Relaxed structures: P63/mmc C(0001) on Fm-3m HoTe(100)

14 cells of C(0001) on 4 of HoTe(100), with [1-100] along [011]; the film is strained by +1.2% and +0.2% in the plane and +0.3% along its normal. The learned potential PET-MAD placed the film on the substrate, for up to three pairs of terminations. DFT then relaxed up to 6 Å on each side of the interface, with the rest of the substrate held and the rest of the film rigid, and the same atoms of each slab alone.

The interface (C112Ho16Te16), relaxed in r2SCAN+rVV10:
144
Lattice="4.3053 0 0 0 17.2212 0 0 0 38.4" pbc="T T F"
Te 0.009 4.272 7.468
Te 0.009 8.578 7.468
Te 0.009 12.883 7.468
Te 0.009 17.188 7.468
Ho 2.161 2.12 8.157
Ho 2.161 6.425 8.157
Ho 2.161 10.73 8.157
Ho 2.161 15.036 8.157
Ho 0.009 4.268 10.574
Ho 0.009 8.573 10.574
Ho 0.009 12.879 10.574
Ho 0.009 17.184 10.574
Te 2.162 2.118 11.117
Te 2.162 6.424 11.117
Te 2.162 10.729 11.117
Te 2.162 15.034 11.117
Te 0.014 8.556 13.945
Te 0.014 4.262 13.951
Te 0.014 12.86 13.972
Ho 2.167 15.015 14
Te 0.014 17.175 13.987
Ho 2.167 2.11 14.108
Ho 2.167 10.704 14.116
Ho 2.167 6.408 14.158
Te 2.179 15.001 16.956
Te 2.176 2.023 17.122
Te 2.175 10.758 17.128
Te 2.173 6.391 17.198
Ho 0.025 13.062 18.004
Ho 0.027 16.944 17.98
Ho 0.025 4.123 18.234
Ho 0.025 8.628 18.239
C 0.748 14.962 20.125
C 3.622 14.962 20.126
C 1.463 13.719 20.166
C 2.908 13.721 20.164
C 1.463 16.203 20.159
C 2.906 16.205 20.156
C 0.747 0.206 20.349
C 3.62 0.21 20.349
C 1.47 1.436 20.426
C 2.892 1.437 20.423
C 0.747 2.66 20.436
C 3.621 2.659 20.436
C 1.459 3.896 20.421
C 2.901 3.892 20.417
C 1.458 8.806 20.428
C 2.902 8.806 20.425
C 0.744 10.045 20.449
C 3.616 10.044 20.448
C 1.47 11.267 20.442
C 2.893 11.269 20.439
C 0.747 12.496 20.361
C 3.621 12.493 20.361
C 0.741 5.126 20.517
C 3.612 5.125 20.515
C 1.468 6.346 20.547
C 2.89 6.35 20.544
C 0.747 7.572 20.516
C 3.616 7.572 20.515
C 0.674 14.779 23.649
C 2.105 14.78 23.647
C 0.677 0.015 23.674
C 2.108 0.018 23.674
C 2.831 1.246 23.696
C 4.263 1.245 23.702
C 0.675 2.477 23.731
C 2.107 2.474 23.724
C 2.829 3.705 23.745
C 4.261 3.708 23.747
C 0.675 9.856 23.74
C 2.108 9.857 23.74
C 2.829 11.087 23.717
C 4.262 11.088 23.716
C 0.677 12.319 23.688
C 2.109 12.319 23.692
C 4.26 13.548 23.663
C 2.828 13.551 23.663
C 2.829 16.009 23.651
C 4.26 16.009 23.652
C 0.676 4.938 23.766
C 2.108 4.935 23.761
C 2.83 6.165 23.768
C 4.262 6.169 23.776
C 0.677 7.399 23.771
C 2.109 7.394 23.769
C 2.826 8.625 23.758
C 4.258 8.627 23.756
C 0.605 0.011 27.093
C 3.476 0.011 27.092
C 1.324 1.241 27.092
C 2.757 1.24 27.093
C 0.605 2.471 27.093
C 3.476 2.471 27.092
C 1.324 3.701 27.092
C 2.757 3.701 27.093
C 0.605 4.931 27.093
C 3.476 4.931 27.092
C 1.324 6.161 27.092
C 2.757 6.161 27.093
C 0.605 7.391 27.093
C 3.476 7.391 27.092
C 1.324 8.621 27.092
C 2.757 8.621 27.093
C 0.605 9.851 27.093
C 3.476 9.851 27.092
C 1.324 11.081 27.092
C 2.757 11.081 27.093
C 0.605 12.311 27.093
C 3.476 12.311 27.092
C 1.324 13.541 27.092
C 2.757 13.541 27.093
C 0.605 14.771 27.093
C 3.476 14.771 27.092
C 1.324 16.002 27.092
C 2.757 16.002 27.093
C 0.558 0.001 30.594
C 1.992 0.001 30.594
C 2.711 1.231 30.594
C 4.144 1.231 30.594
C 0.558 2.461 30.594
C 1.992 2.461 30.594
C 2.711 3.691 30.594
C 4.144 3.691 30.594
C 0.558 4.921 30.594
C 1.992 4.921 30.594
C 2.711 6.151 30.594
C 4.144 6.151 30.594
C 0.558 7.381 30.594
C 1.992 7.381 30.594
C 2.711 8.611 30.594
C 4.144 8.611 30.594
C 0.558 9.841 30.594
C 1.992 9.841 30.594
C 2.711 11.072 30.594
C 4.144 11.071 30.594
C 0.558 12.302 30.594
C 1.992 12.302 30.594
C 2.711 13.532 30.594
C 4.144 13.532 30.594
C 0.558 14.762 30.594
C 1.992 14.762 30.594
C 2.711 15.992 30.594
C 4.144 15.992 30.594
